Relaxed structures: Pmmn CuTe(001) on P63mc CdSe(11-20)

12 cells of CuTe(001) on 3 of CdSe(11-20), with [3-10] along [1-101]; the film is strained by +4.7% and −0.9% in the plane and −2.3% along its normal. The learned potential PET-MAD placed the film on the substrate, for up to three pairs of terminations. DFT then relaxed up to 6 Å on each side of the interface, with the rest of the substrate held and the rest of the film rigid, and the same atoms of each slab alone.

The strained slab of Pmmn CuTe(001) alone (48 Cu and 48 Te atoms), relaxed in r2SCAN+rVV10:
96
Lattice="7.0487 7.4971 0 -14.0974 7.4971 0 0 0 24" pbc="T T F"
Te -0.297 2.322 6.74
Te 2.641 3.571 6.74
Te -4.996 4.821 6.74
Te -2.059 6.07 6.74
Te -9.695 7.32 6.74
Te 0.878 7.32 6.74
Te -6.758 8.569 6.74
Te 3.815 8.569 6.74
Te -3.821 9.819 6.74
Te -0.884 11.068 6.74
Te -8.52 12.318 6.74
Te -5.583 13.567 6.74
Cu -4.115 2.945 8.343
Cu -1.178 4.195 8.343
Cu -8.814 5.444 8.343
Cu 1.759 5.444 8.343
Cu -5.877 6.694 8.343
Cu 4.696 6.694 8.343
Cu -13.513 7.943 8.343
Cu -2.94 7.943 8.343
Cu -10.576 9.193 8.343
Cu -0.003 9.193 8.343
Cu -7.639 10.442 8.343
Cu -4.702 11.692 8.343
Cu -1.766 1.696 8.909
Cu 1.171 2.945 8.909
Cu -6.465 4.195 8.909
Cu -3.528 5.444 8.909
Cu -11.164 6.694 8.909
Cu -0.591 6.694 8.909
Cu -8.227 7.943 8.909
Cu 2.346 7.943 8.909
Cu -5.29 9.193 8.909
Cu -2.353 10.442 8.909
Cu -9.989 11.692 8.909
Cu -7.052 12.941 8.909
Te -2.647 3.571 10.499
Te 0.29 4.821 10.499
Te -7.346 6.07 10.499
Te 3.227 6.07 10.499
Te -4.409 7.32 10.499
Te 6.164 7.32 10.499
Te -12.045 8.569 10.499
Te -1.472 8.569 10.499
Te -9.108 9.819 10.499
Te 1.465 9.819 10.499
Te -6.171 11.068 10.499
Te -3.234 12.318 10.499
Te -0.301 2.325 13.503
Te 2.636 3.574 13.503
Te -5 4.824 13.503
Te -2.064 6.074 13.503
Te -9.7 7.323 13.503
Te 0.873 7.323 13.503
Te -6.763 8.573 13.503
Te 3.81 8.573 13.503
Te -3.826 9.822 13.503
Te -0.889 11.072 13.503
Te -8.525 12.321 13.503
Te -5.588 13.571 13.503
Cu -4.107 2.955 15.094
Cu -1.17 4.205 15.094
Cu -8.806 5.455 15.094
Cu 1.767 5.454 15.094
Cu -5.869 6.704 15.094
Cu 4.704 6.704 15.094
Cu -13.505 7.954 15.094
Cu -2.932 7.954 15.094
Cu -10.568 9.203 15.094
Cu 0.005 9.203 15.094
Cu -7.631 10.453 15.094
Cu -4.694 11.702 15.094
Cu -1.765 1.698 15.66
Cu 1.172 2.947 15.66
Cu -6.464 4.197 15.66
Cu -3.527 5.447 15.66
Cu -11.163 6.696 15.66
Cu -0.59 6.696 15.66
Cu -8.226 7.945 15.66
Cu 2.347 7.945 15.66
Cu -5.289 9.195 15.66
Cu -2.352 10.444 15.66
Cu -9.988 11.694 15.66
Cu -7.051 12.944 15.66
Te -2.648 3.573 17.26
Te 0.289 4.822 17.26
Te -7.348 6.072 17.26
Te 3.225 6.072 17.26
Te -4.411 7.321 17.26
Te 6.162 7.321 17.26
Te -12.047 8.571 17.26
Te -1.474 8.571 17.26
Te -9.11 9.82 17.26
Te 1.463 9.82 17.26
Te -6.173 11.07 17.26
Te -3.236 12.319 17.26
